Relaxed structures: Mn7Pd9

Hydrostatic pressure was applied to Mn7Pd9. The atoms and the lattice relaxed at each pressure.

Mn7Pd9 (I4/mmm), spin-polarized, not the ground state, relaxed in r2SCAN (VASP):
{"group": "I4/mmm", "cell": {"a": 8.364, "c": 6.88}, "sites": [["Mn", "2a", 0, 0, 0], ["Mn", "4c", 0, 0.5, 0], ["Mn", "8h", 0.2357, 0.2357, 0.5], ["Pd", "2b", 0, 0, 0.5], ["Pd", "16n", 0, 0.2516, 0.2335]]}

Mn7Pd9 (I4/mmm), at 3 GPa, spin-polarized, not the ground state, relaxed in r2SCAN (VASP):
{"group": "I4/mmm", "cell": {"a": 8.309, "c": 6.838}, "sites": [["Mn", "2a", 0, 0, 0], ["Mn", "4c", 0, 0.5, 0], ["Mn", "8h", 0.236, 0.236, 0.5], ["Pd", "2b", 0, 0, 0.5], ["Pd", "16n", 0, 0.2516, 0.2337]]}

Mn7Pd9 (I4/mmm), at 3 GPa, spin-polarized, not the ground state, relaxed in PBEsol (VASP):
{"group": "I4/mmm", "cell": {"a": 8.079, "c": 6.922}, "sites": [["Mn", "2a", 0, 0, 0], ["Mn", "4c", 0, 0.5, 0], ["Mn", "8h", 0.2356, 0.2356, 0.5], ["Pd", "2b", 0, 0, 0.5], ["Pd", "16n", 0, 0.2519, 0.2337]]}

Mn7Pd9 (I4/mmm), at 6 GPa, spin-polarized, not the ground state, relaxed in r2SCAN (VASP):
{"group": "I4/mmm", "cell": {"a": 8.257, "c": 6.802}, "sites": [["Mn", "2a", 0, 0, 0], ["Mn", "4c", 0, 0.5, 0], ["Mn", "8h", 0.2362, 0.2362, 0.5], ["Pd", "2b", 0, 0, 0.5], ["Pd", "16n", 0, 0.2516, 0.2339]]}

Mn7Pd9 (I4/mmm), at 6 GPa, spin-polarized, not the ground state, relaxed in PBEsol (VASP):
{"group": "I4/mmm", "cell": {"a": 8.026, "c": 6.898}, "sites": [["Mn", "2a", 0, 0, 0], ["Mn", "4c", 0, 0.5, 0], ["Mn", "8h", 0.2359, 0.2359, 0.5], ["Pd", "2b", 0, 0, 0.5], ["Pd", "16n", 0, 0.2519, 0.2339]]}

Mn7Pd9 (I4/mmm), at 9 GPa, spin-polarized, not the ground state, relaxed in r2SCAN (VASP):
{"group": "I4/mmm", "cell": {"a": 8.21, "c": 6.767}, "sites": [["Mn", "2a", 0, 0, 0], ["Mn", "4c", 0, 0.5, 0], ["Mn", "8h", 0.2363, 0.2363, 0.5], ["Pd", "2b", 0, 0, 0.5], ["Pd", "16n", 0, 0.2517, 0.2339]]}

Mn7Pd9 (I4/mmm), at 9 GPa, spin-polarized, not the ground state, relaxed in PBEsol (VASP):
{"group": "I4/mmm", "cell": {"a": 7.98, "c": 6.873}, "sites": [["Mn", "2a", 0, 0, 0], ["Mn", "4c", 0, 0.5, 0], ["Mn", "8h", 0.236, 0.236, 0.5], ["Pd", "2b", 0, 0, 0.5], ["Pd", "16n", 0, 0.2519, 0.2341]]}

Mn7Pd9 (I4/mmm), at 12 GPa, spin-polarized, not the ground state, relaxed in r2SCAN (VASP):
{"group": "I4/mmm", "cell": {"a": 8.165, "c": 6.738}, "sites": [["Mn", "2a", 0, 0, 0], ["Mn", "4c", 0, 0.5, 0], ["Mn", "8h", 0.2364, 0.2364, 0.5], ["Pd", "2b", 0, 0, 0.5], ["Pd", "16n", 0, 0.2517, 0.234]]}

Mn7Pd9 (I4/mmm), at 12 GPa, spin-polarized, not the ground state, relaxed in PBEsol (VASP):
{"group": "I4/mmm", "cell": {"a": 7.939, "c": 6.847}, "sites": [["Mn", "2a", 0, 0, 0], ["Mn", "4c", 0, 0.5, 0], ["Mn", "8h", 0.2362, 0.2362, 0.5], ["Pd", "2b", 0, 0, 0.5], ["Pd", "16n", 0, 0.252, 0.2341]]}
